Relaxed structures from a DFT study of a Si dangling bond (backed by three Si, a centre of the Pb family) near the interface of SiO2 on Si0.75Ge0.25(110) strained to Si

They can include metastable forms and reference structures, such as a clean host or a free molecule. Learned potentials proposed many of the starting structures, and made any amorphous part.

A reaction's end (FGe24H6O73Si128, net moment 1 μB), relaxed in r2SCAN:
232
Lattice="10.8886 0 0 0 11.5491 0 -0.1192 0.8476 31.2664" pbc="T T T"
Si 1.509 4.1 0.54
Si 1.492 0.327 0.613
Si 7.934 2.163 0.628
Si 7.969 6.082 0.629
Si 1.464 7.904 0.65
Si 2.863 6.041 0.675
Si 2.726 9.886 0.699
Si 6.632 0.218 0.845
Si 2.9 2.207 0.765
Si 6.685 4.138 0.832
Si 6.713 8.04 0.838
Si 8.076 9.939 0.8
Si 0.006 0.307 2.502
Si 9.496 2.205 2.451
Si 0.02 4.123 2.451
Si 9.497 6.028 2.461
Ge 0.017 7.955 2.568
Si 9.541 9.928 2.615
Si 4.029 6.051 2.709
Si 3.989 9.909 2.689
Si 5.349 0.251 2.776
Si 4.046 2.185 2.78
Ge 5.404 4.126 2.805
Ge 5.396 7.999 2.789
Si 1.239 0.274 4.539
Si 8.162 2.196 4.462
Si 1.285 4.162 4.484
Si 8.201 6.047 4.49
Si 6.785 0.292 4.612
Ge 2.614 2.202 4.638
Si 2.668 6.049 4.6
Si 1.3 7.947 4.607
Ge 2.645 9.905 4.631
Ge 8.185 9.907 4.596
Si 6.857 4.132 4.655
Si 6.824 7.949 4.667
Si 10.852 0.248 6.508
Ge 9.467 2.172 6.477
Ge -0.02 4.153 6.489
Si 4.081 6.045 6.502
Si 9.497 6.09 6.462
Si -0.025 7.982 6.548
Si 5.458 0.26 6.555
Ge 4.076 2.21 6.583
Si 5.47 4.146 6.553
Si 5.433 7.974 6.566
Si 4.081 9.902 6.559
Si 9.512 9.892 6.575
Ge 8.124 6.065 8.421
Ge 1.344 0.27 8.473
Si 6.791 0.268 8.485
Si 2.702 2.223 8.524
Si 8.126 2.191 8.466
Si 1.334 4.109 8.475
Si 6.776 4.104 8.492
Ge 2.718 6.052 8.471
Si 1.338 7.998 8.476
Si 6.748 8.008 8.521
Si 2.738 9.877 8.499
Si 8.146 9.9 8.492
Si 9.487 2.188 10.395
Si -0.014 4.087 10.404
Si 4.079 6.086 10.428
Ge 9.542 6.064 10.398
Si 0.018 8.021 10.432
Si 9.513 9.902 10.41
Si -0.034 11.822 10.443
Ge 5.409 11.818 10.443
Si 4.014 2.204 10.456
Ge 5.42 4.126 10.46
Si 5.431 7.989 10.477
Si 4.038 9.867 10.468
Si 8.135 2.194 12.329
Si 1.318 4.1 12.344
Ge 2.676 6.062 12.349
Si 2.681 2.189 12.383
Si 6.782 4.096 12.42
Ge 8.136 6.055 12.387
Si 1.315 8.023 12.405
Si 6.746 7.995 12.434
Si 2.712 9.905 12.419
Ge 8.164 9.903 12.384
Si 1.343 11.809 12.369
Si 6.775 11.838 12.404
Si 4.05 2.176 14.296
Ge 9.521 2.218 14.266
Si 5.428 4.073 14.344
Si 0.011 4.153 14.292
Ge 4.096 6.064 14.33
Si 9.541 6.071 14.305
Si 5.416 11.832 14.327
Si -0.018 7.986 14.353
Si 5.421 8.028 14.39
Si 4.033 9.922 14.392
Si 9.493 9.866 14.369
Ge 0.023 11.785 14.371
Si 1.463 4.104 16.148
Ge 8.103 6.062 16.203
Si 8.061 9.89 16.233
Si 2.782 2.17 16.266
Ge 8.204 2.189 16.29
Si 6.757 4.104 16.278
Si 2.726 6.045 16.267
Si 6.76 11.822 16.254
Ge 1.303 7.982 16.375
Si 6.683 8.007 16.383
Si 2.715 9.927 16.383
Si 1.356 11.851 16.373
Si 0.175 4.198 18.047
Si 4.195 2.2 18.12
Si 9.529 5.964 18.08
Si 9.367 9.958 18.144
Si 9.672 2.313 18.206
Si 5.45 4.139 18.243
Si 4.024 6.012 18.209
Si 5.46 11.801 18.214
Si 10.675 8 18.282
Si -0.058 11.766 18.288
Si 5.288 7.96 18.372
Si 3.999 9.99 18.39
O 8.635 2.766 19.408
O 8.608 5.518 19.378
O 1.082 4.292 19.487
O 8.488 10.091 19.54
O 6.432 11.757 19.544
O 6.388 4.125 19.605
O 3.066 6.034 19.559
O 0.685 11.31 19.677
H 1.631 2.885 19.834
O 6.102 7.677 19.801
O 3.122 10.312 19.758
F 2.004 2.015 19.969
Si 7.965 4.142 19.952
Si 1.916 5.347 20.443
Si 7.416 10.866 20.463
Si 0.297 7.922 20.573
Si 1.771 10.586 20.626
O 0.932 6.48 21.015
O 1.229 9.135 21.106
H 9.866 8.023 21.224
Si 6.106 8.199 21.328
O 6.632 9.729 21.309
O 8.264 4.143 21.513
O 8.097 11.889 21.512
O 2.526 4.491 21.653
O 4.623 8.219 21.997
O 1.953 11.455 21.965
O 6.988 7.225 22.299
O 3.148 2.09 22.635
O 4.976 3.995 22.576
Si 3.385 3.682 22.741
Si 7.72 0.843 23.003
O 6.633 2.03 23.003
Si 8.736 4.615 22.963
O 9.193 6.178 23.023
Si 2.101 0.978 23.163
O 9.986 3.736 23.453
Si 8.103 7.289 23.492
O 0.733 1.714 23.63
Si 6.102 3.425 23.608
Si 4.443 8.344 23.604
O 8.417 8.883 23.663
O 9.059 1.284 23.764
O 7.03 11.183 23.792
O 7.386 4.385 23.85
O 3.196 9.277 23.981
Si 10.233 2.303 24.174
O 4.131 6.868 24.216
O 5.817 8.943 24.238
O 2.949 4.084 24.26
Si 7.226 9.727 24.414
O 2.674 11.77 24.481
H 0.355 9.2 24.848
O 0.773 10.063 24.838
O 5.345 3.274 25.044
Si 2.372 10.257 24.977
O 7.827 6.864 25.053
Si 3.899 3.81 25.555
O 10.138 2.544 25.782
Si 3.621 6.705 25.751
O 2.018 6.971 25.85
O 7.582 9.93 25.978
O 10.3 7.17 26.113
O 9.086 4.894 26.331
O 4.012 5.24 26.317
Si 8.82 6.489 26.282
H 6.672 0.721 26.493
O 3.252 2.695 26.51
O 2.853 10.01 26.51
O 4.386 7.852 26.583
Si 9.471 3.448 26.949
Si 0.813 7.042 26.925
Si 6.762 10.902 27.002
O 5.296 10.292 27.198
Si 4.069 9.276 27.286
O 8.132 2.809 27.613
O 8.152 7.051 27.638
O 1.376 1.314 27.788
Si 2.651 2.288 27.94
O 0.881 5.759 27.877
O 1.012 8.307 27.896
O 10.478 3.589 28.213
O 7.475 10.89 28.454
O 9.865 12.039 28.545
O 2.178 3.634 28.717
O 9.683 9.437 28.708
O 3.746 1.493 28.834
Si 0.796 4.468 28.821
O 3.849 8.883 28.846
O 7.389 4.962 28.919
Si 7.459 3.362 28.981
Si 7.435 6.56 28.992
Si 0.539 12.133 28.958
O 5.935 2.85 29.067
O 5.927 7.155 29.079
Si 0.357 9.19 29.06
O 1.112 10.624 29.129
Si 8.934 10.823 29.092
Si 4.768 7.993 29.848
Si 4.806 2.072 29.909
O 8.311 2.916 30.3
O 8.325 6.989 30.291
O 0.661 1.342 30.387
O 0.552 4.877 30.367
O 0.475 8.522 30.525
O 3.789 6.981 30.653
O 8.871 10.914 30.7
O 5.522 0.912 30.776
H 3.555 10.751 30.829
O 4.002 3.058 30.909
O 5.513 9.009 30.859
H 5.591 5.033 30.982

A reaction's end (FGe24H6O73Si128, net moment 1 μB), relaxed in r2SCAN:
232
Lattice="10.8886 0 0 0 11.5491 0 -0.1192 0.8476 31.2664" pbc="T T T"
Si 1.509 4.102 0.542
Si 1.491 0.328 0.611
Si 7.931 2.165 0.63
Si 7.967 6.084 0.629
Si 1.463 7.906 0.648
Si 2.863 6.043 0.675
Si 2.725 9.888 0.698
Si 6.631 0.22 0.847
Si 2.898 2.208 0.769
Si 6.683 4.14 0.832
Si 6.712 8.042 0.836
Si 8.075 9.941 0.799
Si 0.018 4.126 2.449
Si 0.003 0.309 2.499
Si 9.494 2.208 2.451
Si 9.495 6.031 2.461
Ge 0.015 7.957 2.566
Si 9.539 9.931 2.615
Si 4.028 6.055 2.709
Si 3.987 9.911 2.688
Si 5.346 0.253 2.777
Si 4.045 2.187 2.784
Ge 5.401 4.129 2.805
Ge 5.394 8.002 2.787
Si 1.237 0.277 4.535
Si 8.158 2.2 4.459
Si 1.284 4.165 4.482
Si 8.198 6.05 4.489
Si 6.782 0.295 4.612
Ge 2.612 2.205 4.642
Si 2.665 6.053 4.598
Si 1.296 7.95 4.606
Ge 2.642 9.908 4.629
Ge 8.183 9.91 4.596
Si 6.853 4.135 4.654
Si 6.822 7.953 4.665
Si 10.848 0.252 6.501
Ge 9.463 2.176 6.473
Ge -0.023 4.157 6.484
Si 4.077 6.05 6.5
Si 9.494 6.094 6.461
Si 10.859 7.986 6.545
Si 5.454 0.264 6.555
Ge 4.073 2.214 6.59
Si 5.466 4.151 6.551
Si 5.431 7.979 6.564
Si 4.078 9.905 6.557
Si 9.509 9.897 6.575
Ge 8.12 6.068 8.419
Ge 1.341 0.275 8.463
Si 6.787 0.273 8.485
Si 2.699 2.228 8.533
Si 8.122 2.196 8.461
Si 1.331 4.113 8.467
Si 6.771 4.108 8.488
Ge 2.713 6.057 8.469
Si 1.331 8.003 8.474
Si 6.747 8.013 8.517
Si 2.733 9.881 8.495
Si 8.143 9.906 8.495
Si 9.484 2.194 10.387
Si -0.016 4.093 10.393
Si 4.075 6.092 10.424
Ge 9.538 6.068 10.396
Si 0.011 8.027 10.43
Si 9.507 9.911 10.415
Si -0.036 11.828 10.43
Ge 5.402 11.823 10.442
Si 4.008 2.209 10.473
Ge 5.413 4.13 10.455
Si 5.427 7.995 10.47
Si 4.034 9.87 10.462
Si 8.129 2.199 12.319
Si 1.319 4.111 12.328
Ge 2.68 6.071 12.348
Si 1.346 11.812 12.347
Si 2.677 2.196 12.413
Si 6.773 4.097 12.413
Ge 8.126 6.06 12.383
Si 1.31 8.027 12.4
Si 6.741 8.002 12.427
Si 2.709 9.907 12.412
Ge 8.153 9.91 12.392
Si 6.76 11.85 12.406
Ge 9.525 2.221 14.244
Si 4.039 2.191 14.342
Si 5.419 4.08 14.339
Si 0.001 4.167 14.259
Ge 4.104 6.08 14.328
Si 9.527 6.078 14.303
Si -0.019 7.986 14.349
Ge 0.017 11.781 14.328
Si 5.402 11.84 14.335
Si 5.431 8.044 14.39
Si 4.031 9.926 14.387
Si 9.487 9.867 14.376
Si 1.435 4.142 16.113
Ge 8.091 6.067 16.206
Si 6.775 11.829 16.238
Ge 8.212 2.198 16.265
Si 6.761 4.101 16.257
Si 2.739 6.042 16.263
Si 8.091 9.907 16.271
Si 1.33 11.814 16.324
Ge 1.316 7.976 16.36
Si 6.693 8.025 16.387
Si 2.72 9.921 16.378
Si 2.704 2.174 16.454
H 1.992 2.327 17.884
Si 0.194 4.213 18.047
Si 9.532 5.958 18.064
Si 9.681 2.337 18.169
Si 5.491 4.143 18.237
Si 4.04 5.99 18.209
Si 9.421 9.961 18.19
Si 5.512 11.762 18.21
Si 4.249 2.172 18.274
Si 10.689 7.98 18.252
Si -0.04 11.808 18.261
Si 5.292 7.947 18.369
Si 4.012 9.979 18.384
O 8.642 2.78 19.375
O 8.636 5.539 19.389
O 1.051 4.367 19.464
O 6.505 11.684 19.52
O 6.418 4.166 19.609
O 3.132 5.977 19.579
O 8.568 10.046 19.606
O 0.864 11.584 19.619
F 3.45 2.16 19.686
O 6.105 7.676 19.8
O 3.146 10.294 19.762
Si 7.998 4.155 19.949
Si 1.923 5.335 20.432
Si 0.303 7.932 20.538
Si 7.466 10.826 20.489
Si 1.788 10.666 20.584
O 1.037 6.556 21.014
O 1.103 9.264 21.003
H 9.87 7.963 21.191
Si 6.111 8.181 21.333
O 6.661 9.704 21.33
O 8.313 4.123 21.507
O 8.114 11.877 21.53
O 2.494 4.497 21.676
O 4.626 8.213 21.997
O 1.975 11.479 21.956
O 6.985 7.201 22.305
O 3.132 2.101 22.645
O 4.966 3.997 22.571
Si 3.371 3.694 22.742
Si 7.715 0.841 23.013
O 6.623 2.024 22.991
Si 8.749 4.608 22.964
O 9.199 6.172 23.026
Si 2.101 0.981 23.175
O 9.993 3.735 23.481
Si 8.102 7.277 23.494
O 0.722 1.692 23.645
Si 6.096 3.422 23.595
Si 4.442 8.336 23.604
O 8.412 8.872 23.663
O 9.042 1.293 23.787
O 7.384 4.38 23.829
O 7.024 11.179 23.797
O 3.192 9.268 23.975
Si 10.23 2.297 24.192
O 4.132 6.862 24.218
O 5.813 8.937 24.241
O 2.951 4.088 24.269
Si 7.223 9.72 24.414
O 2.679 11.762 24.483
H 0.355 9.194 24.838
O 0.774 10.056 24.833
O 5.351 3.272 25.038
Si 2.373 10.249 24.974
O 7.828 6.853 25.056
Si 3.908 3.808 25.556
O 10.144 2.534 25.8
Si 3.627 6.698 25.753
O 2.022 6.962 25.855
O 7.581 9.922 25.979
O 10.302 7.165 26.111
O 9.089 4.888 26.337
O 4.023 5.236 26.323
Si 8.823 6.483 26.283
O 3.264 2.691 26.514
O 2.854 10.001 26.507
H 6.675 12.264 26.489
O 4.39 7.846 26.584
Si 0.815 7.038 26.924
Si 9.472 3.443 26.959
Si 6.762 10.898 27
O 5.296 10.289 27.198
Si 4.07 9.271 27.284
O 8.129 2.807 27.618
O 8.156 7.048 27.639
O 1.377 1.315 27.785
Si 2.654 2.287 27.94
O 0.876 5.757 27.879
O 1.012 8.305 27.894
O 10.476 3.585 28.225
O 7.476 10.888 28.452
O 9.866 12.039 28.544
O 2.179 3.634 28.715
O 9.683 9.438 28.707
O 3.743 1.492 28.841
Si 0.796 4.466 28.823
O 3.848 8.881 28.845
O 7.386 4.961 28.923
Si 7.455 3.362 28.984
Si 7.435 6.56 28.992
Si 0.541 12.133 28.955
O 5.931 2.851 29.071
O 5.929 7.157 29.079
Si 0.358 9.19 29.057
O 1.113 10.624 29.125
Si 8.935 10.823 29.091
Si 4.768 7.993 29.847
Si 4.803 2.072 29.912
O 8.308 2.916 30.303
O 8.325 6.99 30.292
O 0.663 1.343 30.385
O 0.555 4.877 30.37
O 0.475 8.523 30.523
O 3.79 6.981 30.654
O 8.87 10.916 30.699
O 5.521 0.912 30.779
H 3.554 10.753 30.828
O 4.001 3.058 30.914
O 5.511 9.011 30.858
H 5.588 5.035 30.982

A reaction's end (FGe24H6O73Si128, net moment 1 μB), relaxed in r2SCAN:
232
Lattice="10.8886 0 0 0 11.5491 0 -0.1192 0.8476 31.2664" pbc="T T T"
Si 1.506 4.104 0.546
Si 1.491 0.328 0.616
Si 7.932 2.167 0.633
Si 7.968 6.083 0.629
Si 2.861 6.043 0.678
Si 1.463 7.906 0.651
Si 2.726 9.888 0.701
Si 2.897 2.21 0.772
Si 6.683 4.141 0.835
Si 6.713 8.041 0.841
Si 8.077 9.939 0.805
Si 6.636 0.219 0.854
Si 0.005 0.308 2.503
Si 9.497 2.207 2.452
Si 0.019 4.126 2.454
Si 9.496 6.03 2.46
Ge 0.017 7.956 2.568
Si 9.542 9.929 2.618
Si 4.029 6.052 2.709
Si 3.989 9.91 2.689
Si 5.349 0.252 2.781
Si 4.046 2.186 2.784
Ge 5.403 4.127 2.808
Ge 5.396 8 2.79
Si 1.24 0.275 4.539
Si 8.162 2.198 4.462
Si 1.287 4.164 4.486
Si 8.202 6.048 4.489
Si 6.787 0.293 4.614
Ge 2.614 2.203 4.639
Si 2.669 6.051 4.6
Si 1.302 7.948 4.606
Ge 2.646 9.906 4.631
Ge 8.186 9.908 4.597
Si 6.858 4.133 4.655
Si 6.825 7.95 4.667
Si 10.853 0.248 6.506
Ge 9.469 2.173 6.476
Ge -0.019 4.154 6.49
Si 4.082 6.046 6.501
Si 9.499 6.092 6.46
Si -0.023 7.983 6.545
Si 5.459 0.261 6.556
Ge 4.078 2.211 6.581
Si 5.472 4.148 6.552
Si 5.435 7.975 6.566
Si 4.083 9.902 6.558
Si 9.514 9.893 6.574
Ge 8.126 6.066 8.417
Ge 1.346 0.271 8.468
Si 6.794 0.269 8.484
Si 2.704 2.224 8.518
Si 8.129 2.193 8.463
Si 1.337 4.11 8.475
Si 6.779 4.105 8.488
Ge 2.72 6.053 8.47
Si 1.34 7.999 8.473
Si 6.751 8.009 8.519
Si 2.74 9.878 8.497
Si 8.148 9.9 8.491
Si 4.017 2.205 10.445
Si 9.49 2.19 10.391
Si -0.011 4.089 10.404
Si 4.082 6.086 10.426
Ge 9.545 6.065 10.393
Si 0.02 8.022 10.427
Si 9.515 9.902 10.407
Si -0.033 11.823 10.437
Ge 5.412 11.82 10.44
Ge 5.423 4.127 10.455
Si 5.433 7.99 10.474
Si 4.042 9.869 10.464
Si 8.137 2.195 12.324
Si 1.322 4.101 12.343
Ge 2.681 6.063 12.347
Si 2.685 2.19 12.368
Si 6.784 4.097 12.415
Ge 8.139 6.056 12.381
Si 1.322 8.023 12.397
Si 6.748 7.995 12.431
Si 2.715 9.907 12.413
Ge 8.166 9.902 12.38
Si 1.348 11.81 12.358
Si 6.778 11.838 12.401
Si 4.052 2.175 14.279
Ge 9.524 2.219 14.257
Si 5.427 4.074 14.336
Si 0.015 4.154 14.293
Ge 4.098 6.066 14.331
Si 9.547 6.074 14.295
Si -0.009 7.985 14.342
Si 5.42 11.831 14.324
Si 5.424 8.032 14.389
Si 4.035 9.924 14.387
Si 9.502 9.863 14.36
Ge 0.025 11.786 14.356
Si 2.776 2.172 16.236
Si 1.457 4.104 16.156
Ge 8.104 6.069 16.185
Si 8.082 9.892 16.232
Si 6.772 11.815 16.248
Ge 8.204 2.193 16.278
Si 6.766 4.11 16.26
Si 2.725 6.041 16.267
Ge 1.306 7.979 16.366
Si 6.688 8.014 16.381
Si 2.713 9.927 16.376
Si 1.356 11.852 16.356
Si 4.247 2.203 18.025
Si 0.191 4.191 18.075
Si 9.527 5.945 18.056
Si 9.389 9.961 18.149
Si 9.669 2.323 18.189
Si 5.467 4.146 18.218
Si 4.026 6.001 18.208
Si 5.465 11.79 18.198
Si 10.671 7.984 18.266
Si -0.057 11.793 18.27
Si 5.283 7.956 18.366
Si 3.991 9.988 18.385
O 8.627 2.755 19.398
O 8.601 5.51 19.359
O 1.032 4.351 19.5
O 8.499 10.103 19.54
O 6.419 11.751 19.545
O 6.382 4.115 19.599
O 3.103 5.987 19.576
O 0.736 11.468 19.673
O 6.098 7.679 19.797
O 3.103 10.293 19.757
Si 7.963 4.135 19.936
F 2.619 1.917 20.053
Si 1.904 5.342 20.435
Si 7.416 10.867 20.456
Si 0.286 7.926 20.553
Si 1.752 10.626 20.601
H 2.876 1.944 20.973
O 0.995 6.537 21.029
O 1.129 9.212 21.073
H 9.845 7.979 21.195
Si 6.109 8.198 21.322
O 6.641 9.727 21.308
O 8.26 4.138 21.502
O 8.087 11.893 21.512
O 2.502 4.532 21.696
O 4.629 8.222 22.002
O 1.954 11.466 21.97
O 6.99 7.223 22.295
O 3.066 2.116 22.545
O 4.952 3.982 22.599
Si 3.357 3.722 22.764
Si 8.732 4.609 22.949
Si 7.704 0.835 23.003
O 6.611 2.019 23.009
O 9.192 6.169 23.02
Si 2.07 0.97 23.183
O 9.976 3.725 23.454
Si 8.106 7.285 23.485
Si 6.098 3.418 23.618
Si 4.451 8.341 23.607
O 0.716 1.7 23.667
O 8.425 8.879 23.66
O 9.039 1.279 23.773
O 7.381 4.379 23.84
O 7.017 11.171 23.788
O 3.215 9.293 23.988
Si 10.207 2.3 24.189
O 4.118 6.867 24.216
O 2.932 4.02 24.298
O 5.827 8.925 24.251
Si 7.233 9.718 24.414
O 2.718 11.797 24.477
H 0.367 9.261 24.809
O 0.8 10.117 24.822
O 7.826 6.86 25.046
Si 2.401 10.28 24.979
O 5.353 3.271 25.06
Si 3.91 3.795 25.586
O 10.12 2.542 25.793
Si 3.611 6.705 25.752
O 2.007 6.961 25.848
O 7.599 9.931 25.975
O 10.292 7.169 26.117
O 9.077 4.894 26.334
O 4.008 5.24 26.316
Si 8.812 6.489 26.281
H 6.683 0.718 26.491
O 3.281 2.681 26.547
O 2.863 10.03 26.514
O 4.371 7.852 26.584
Si 0.806 7.041 26.927
Si 9.459 3.45 26.96
Si 6.773 10.898 26.999
O 5.308 10.283 27.182
Si 4.073 9.28 27.288
O 8.12 2.809 27.618
O 8.14 7.051 27.634
O 1.369 1.317 27.791
O 0.875 5.762 27.884
O 1.014 8.313 27.887
Si 2.647 2.282 27.966
O 10.47 3.592 28.218
O 7.476 10.882 28.454
O 9.861 12.037 28.547
O 2.171 3.636 28.724
O 9.684 9.434 28.707
Si 0.788 4.47 28.829
O 3.852 8.895 28.847
O 3.728 1.481 28.868
O 7.371 4.962 28.915
Si 7.443 3.363 28.986
Si 7.425 6.561 28.991
Si 0.534 12.133 28.962
O 5.921 2.845 29.066
O 5.92 7.16 29.076
Si 0.359 9.19 29.058
O 1.111 10.625 29.126
Si 8.934 10.819 29.096
Si 4.801 2.07 29.925
Si 4.766 7.999 29.851
O 8.3 2.92 30.301
O 8.319 6.987 30.287
O 0.657 1.342 30.389
O 0.545 4.879 30.374
O 0.48 8.519 30.521
O 3.783 6.987 30.651
O 8.87 10.911 30.702
O 5.525 0.912 30.787
H 3.552 10.753 30.828
O 4.003 3.064 30.919
O 5.514 9.012 30.861
H 5.59 5.036 30.983

A reaction's end (FGe24H6O73Si128, net moment 1 μB), relaxed in r2SCAN:
232
Lattice="10.8886 0 0 0 11.5491 0 -0.1192 0.8476 31.2664" pbc="T T T"
Si 1.511 4.103 0.542
Si 1.493 0.328 0.61
Si 7.933 2.164 0.631
Si 7.968 6.084 0.63
Si 1.464 7.905 0.645
Si 2.865 6.044 0.673
Si 2.726 9.888 0.696
Si 6.632 0.219 0.845
Si 2.899 2.208 0.764
Si 6.684 4.139 0.831
Si 6.713 8.042 0.836
Si 8.076 9.941 0.797
Si 9.496 2.207 2.45
Si 0.019 4.126 2.449
Si 0.004 0.308 2.498
Si 9.496 6.03 2.461
Ge 0.017 7.956 2.564
Si 9.54 9.929 2.613
Si 4.029 6.054 2.707
Si 3.987 9.91 2.686
Si 5.347 0.252 2.774
Si 4.046 2.186 2.777
Ge 5.402 4.128 2.804
Ge 5.395 8.002 2.787
Si 1.237 0.275 4.534
Si 8.16 2.199 4.458
Si 1.283 4.165 4.482
Si 8.2 6.049 4.488
Si 6.785 0.294 4.608
Ge 2.611 2.204 4.631
Si 2.667 6.052 4.596
Si 1.298 7.949 4.604
Ge 2.643 9.907 4.628
Ge 8.184 9.908 4.594
Si 6.856 4.134 4.652
Si 6.823 7.952 4.664
Si 10.848 0.25 6.502
Si 5.456 0.262 6.549
Ge 9.464 2.175 6.473
Si 5.469 4.149 6.548
Ge -0.024 4.156 6.486
Si 4.08 6.048 6.497
Si 9.493 6.093 6.461
Si 10.86 7.984 6.543
Ge 4.075 2.213 6.572
Si 5.432 7.977 6.563
Si 4.08 9.904 6.554
Si 9.509 9.894 6.575
Ge 8.12 6.068 8.42
Ge 1.342 0.272 8.463
Si 6.787 0.27 8.48
Si 2.698 2.226 8.507
Si 8.122 2.195 8.461
Si 1.332 4.113 8.47
Si 6.771 4.108 8.488
Ge 2.716 6.055 8.465
Si 1.336 8 8.47
Si 6.744 8.011 8.519
Si 2.736 9.879 8.492
Si 8.143 9.903 8.494
Si 4.009 2.208 10.434
Si 9.489 2.193 10.385
Si -0.015 4.094 10.401
Si 4.071 6.092 10.425
Ge 9.54 6.069 10.397
Si 0.016 8.024 10.425
Si 9.512 9.903 10.411
Si -0.037 11.824 10.431
Ge 5.402 11.819 10.434
Ge 5.413 4.131 10.456
Si 5.425 7.993 10.474
Si 4.028 9.868 10.464
Si 8.136 2.197 12.315
Si 1.31 4.111 12.348
Ge 2.67 6.073 12.349
Si 2.667 2.194 12.351
Si 6.787 4.1 12.408
Ge 8.133 6.062 12.386
Si 1.293 8.025 12.408
Si 6.741 8.001 12.43
Si 2.699 9.903 12.414
Ge 8.165 9.903 12.389
Si 1.335 11.809 12.359
Si 6.782 11.838 12.384
Si 4.077 2.177 14.23
Ge 9.514 2.224 14.256
Si 5.432 4.082 14.326
Si -0.007 4.165 14.293
Ge 4.106 6.072 14.319
Si 9.504 6.07 14.33
Si 5.425 11.826 14.298
Si -0.045 7.987 14.36
Si 5.426 8.041 14.392
Si 4.032 9.929 14.378
Si 9.466 9.873 14.399
Ge 0.007 11.786 14.355
Si 2.726 2.175 16.096
Si 1.462 4.113 16.14
Si 2.736 6.045 16.247
Ge 8.052 6.047 16.238
Si 6.729 11.843 16.248
Ge 8.188 2.196 16.272
Si 6.703 4.075 16.295
Ge 1.33 7.985 16.34
Si 8.058 9.918 16.301
Si 6.676 8.022 16.398
Si 2.723 9.936 16.37
Si 1.357 11.856 16.351
Si 9.566 5.966 18.047
Si 0.201 4.192 18.06
Si 9.654 2.344 18.177
Si 4.005 5.998 18.204
Si 10.727 7.983 18.236
Si 9.449 9.954 18.183
Si 5.489 11.764 18.244
Si 5.443 4.145 18.305
Si -0.042 11.83 18.278
Si 5.275 7.945 18.374
Si 3.987 9.978 18.39
F 2.788 2.099 18.997
Si 4.409 2.152 19.014
O 8.605 2.811 19.366
O 8.76 5.569 19.436
O 6.616 11.58 19.434
O 1.005 4.363 19.502
O 6.471 4.33 19.595
O 3.061 6.013 19.552
O 8.69 10.016 19.656
O 0.795 11.566 19.669
O 6.102 7.673 19.797
O 3.095 10.289 19.754
Si 8.035 4.215 19.956
Si 1.893 5.345 20.439
H 4.742 2.132 20.462
Si 0.283 7.923 20.545
Si 7.537 10.788 20.482
Si 1.751 10.652 20.602
O 1.007 6.551 21.049
O 1.078 9.249 21.04
H 9.834 7.949 21.162
Si 6.129 8.173 21.331
O 6.714 9.682 21.327
O 8.324 4.132 21.517
O 8.122 11.881 21.519
O 2.522 4.505 21.656
O 4.644 8.229 21.995
O 1.979 11.474 21.964
O 6.991 7.188 22.309
O 3.119 2.111 22.621
O 4.973 3.999 22.58
Si 3.377 3.703 22.741
Si 7.72 0.841 23.002
O 6.624 2.021 22.986
Si 8.761 4.609 22.975
O 9.21 6.172 23.044
Si 2.104 0.984 23.175
O 10.007 3.736 23.489
Si 8.107 7.274 23.501
Si 6.105 3.419 23.6
Si 4.454 8.345 23.602
O 0.726 1.689 23.653
O 8.421 8.869 23.666
O 9.044 1.296 23.779
O 7.396 4.371 23.839
O 7.033 11.176 23.785
O 3.206 9.28 23.973
Si 10.232 2.295 24.196
O 4.134 6.869 24.211
O 5.824 8.937 24.246
O 2.953 4.087 24.267
Si 7.234 9.722 24.413
O 2.7 11.776 24.481
H 0.372 9.212 24.808
O 0.789 10.075 24.826
O 5.353 3.268 25.039
Si 2.389 10.262 24.971
O 7.824 6.852 25.061
Si 3.911 3.81 25.556
Si 3.629 6.703 25.747
O 10.142 2.528 25.804
O 2.024 6.964 25.85
O 7.593 9.933 25.975
O 10.303 7.161 26.11
O 9.088 4.886 26.337
O 4.029 5.241 26.315
Si 8.824 6.481 26.286
H 6.675 0.721 26.487
O 3.263 2.697 26.514
O 2.863 10.01 26.505
O 4.392 7.85 26.579
Si 0.817 7.039 26.921
Si 9.473 3.441 26.96
Si 6.769 10.903 26.998
O 5.305 10.288 27.193
Si 4.077 9.274 27.282
O 8.131 2.805 27.62
O 8.161 7.048 27.642
O 1.379 1.316 27.783
Si 2.655 2.289 27.94
O 0.883 5.758 27.878
O 1.014 8.308 27.888
O 10.478 3.588 28.224
O 7.479 10.893 28.45
O 9.869 12.041 28.543
O 2.181 3.635 28.717
O 9.686 9.439 28.705
O 3.745 1.492 28.837
Si 0.798 4.469 28.823
O 3.854 8.883 28.842
O 7.389 4.961 28.924
Si 7.457 3.362 28.986
Si 7.438 6.56 28.994
Si 0.544 12.134 28.953
O 5.932 2.852 29.069
O 5.931 7.157 29.079
Si 0.36 9.191 29.053
O 1.116 10.624 29.122
Si 8.938 10.825 29.09
Si 4.771 7.994 29.845
Si 4.805 2.072 29.91
O 8.31 2.915 30.304
O 8.327 6.99 30.294
O 0.665 1.343 30.383
O 0.556 4.881 30.369
O 0.479 8.522 30.519
O 3.791 6.982 30.651
O 8.872 10.916 30.698
O 5.523 0.912 30.777
H 3.556 10.753 30.826
O 4.001 3.059 30.909
O 5.513 9.011 30.857
H 5.59 5.034 30.981
